Relaxed structures: Fm-3m NiSi2(111) on I4/mmm HfH2(101)

3 cells of NiSi2(111) on 4 of HfH2(101), with [11-2] along [11-1]; the film is strained by +4.8% and −3.2% in the plane and −0.2% along its normal. The learned potential PET-MAD placed the film on the substrate, for up to three pairs of terminations. DFT then relaxed up to 6 Å on each side of the interface, with the rest of the substrate held and the rest of the film rigid, and the same atoms of each slab alone.

The interface (32 H, 16 Hf, 12 Ni and 24 Si atoms), relaxed in r2SCAN+rVV10:
84
Lattice="6.5097 0 0 -2.8529 5.8513 0 0 0 35.84" pbc="T T F"
H 0.99 1.416 6.907
H 4.244 1.416 6.907
H -0.437 4.341 6.907
H 2.818 4.341 6.907
Hf -0.61 2.41 7.718
Hf 2.644 2.41 7.718
Hf -2.037 5.336 7.718
Hf 1.218 5.336 7.718
H 2.425 0.511 8.404
H 5.68 0.511 8.404
H 0.998 3.437 8.404
H 4.253 3.437 8.404
H -0.841 2.556 9.735
H 2.413 2.556 9.735
H -2.268 5.482 9.735
H 0.987 5.482 9.735
Hf 2.211 0.648 10.471
Hf 5.465 0.648 10.471
Hf 0.784 3.574 10.471
Hf 4.039 3.574 10.471
H 0.588 1.664 11.14
H 3.843 1.664 11.14
H -0.839 4.59 11.14
H 2.416 4.59 11.14
H 2.003 0.783 12.518
H 5.26 0.764 12.499
H 0.599 3.714 12.499
H 3.831 3.714 12.482
Hf 0.363 1.804 13.149
Hf 3.613 1.811 13.141
Hf -1.049 4.735 13.146
Hf 2.219 4.717 13.217
H -1.231 2.803 13.73
H 2.012 2.781 13.914
H 0.588 5.742 13.896
H -2.631 5.751 13.911
H 0.27 1.853 15.246
H 3.52 1.88 15.229
H -1.118 4.792 15.222
H 2.13 4.777 15.225
H 1.789 0.93 15.59
Hf -1.339 2.869 15.761
Hf -2.704 5.733 16.048
Hf 0.578 5.849 16
Hf 1.85 2.875 16.062
H 5.078 1.008 16.442
H 0.244 3.897 16.442
H 3.608 3.781 16.466
Si 1.803 0.954 18.18
Si 2.091 4.845 18.22
Si -1.248 2.94 18.385
Ni 3.975 0.956 19.049
Ni -2.243 4.988 19.046
Ni 1.006 2.954 19.083
Si -0.027 4.933 19.739
Si -0.286 1.1 19.768
Si 3.164 3.027 19.778
Si 4.047 1.041 21.325
Si 0.964 2.997 21.346
Si -2.186 4.966 21.328
Ni -0.26 1.104 22.109
Ni 3.16 3.052 22.119
Ni 0.01 4.984 22.099
Si 1.951 1.14 22.856
Si -1.166 3.094 22.872
Si 2.214 5.043 22.859
Si -0.23 1.126 24.431
Si 3.159 3.077 24.431
Si 0.038 5.027 24.431
Ni 1.97 1.177 25.178
Ni -1.151 3.128 25.178
Ni 2.238 5.078 25.178
Si 4.168 1.219 25.97
Si 1.047 3.169 25.97
Si -2.074 5.12 25.97
Si 1.946 1.141 27.537
Si -1.175 3.091 27.537
Si 2.214 5.042 27.537
Ni 4.146 1.19 28.252
Ni 1.025 3.14 28.252
Ni -2.096 5.091 28.252
Si -0.16 1.244 29.01
Si 3.229 3.194 29.01
Si 0.108 5.145 29.01

The strained slab of Fm-3m NiSi2(111) alone (12 Ni and 24 Si atoms), relaxed in r2SCAN+rVV10:
36
Lattice="6.5097 0 0 -2.8529 5.8513 0 0 0 24" pbc="T T F"
Si 1.852 0.963 6.699
Si -1.269 2.913 6.699
Si 2.12 4.864 6.699
Ni 4.045 1 7.399
Ni 0.924 2.951 7.399
Ni -2.196 4.901 7.399
Si -0.269 1.041 8.092
Si 3.12 2.992 8.092
Si -0.001 4.942 8.092
Si 4.047 1.003 9.687
Si 0.926 2.953 9.687
Si -2.195 4.904 9.687
Ni -0.268 1.042 10.445
Ni 3.12 2.992 10.445
Ni 0 4.943 10.445
Si 1.929 1.085 11.212
Si -1.192 3.035 11.212
Si 2.196 4.986 11.212
Si -0.263 1.05 12.779
Si 3.126 3 12.779
Si 0.005 4.95 12.779
Ni 1.937 1.101 13.525
Ni -1.183 3.051 13.525
Ni 2.205 5.001 13.525
Si 4.135 1.142 14.318
Si 1.014 3.093 14.318
Si -2.107 5.043 14.318
Si 1.913 1.064 15.885
Si -1.208 3.014 15.885
Si 2.181 4.965 15.885
Ni 4.113 1.113 16.6
Ni 0.992 3.064 16.6
Ni -2.129 5.014 16.6
Si -0.193 1.167 17.357
Si 3.196 3.118 17.357
Si 0.075 5.068 17.357
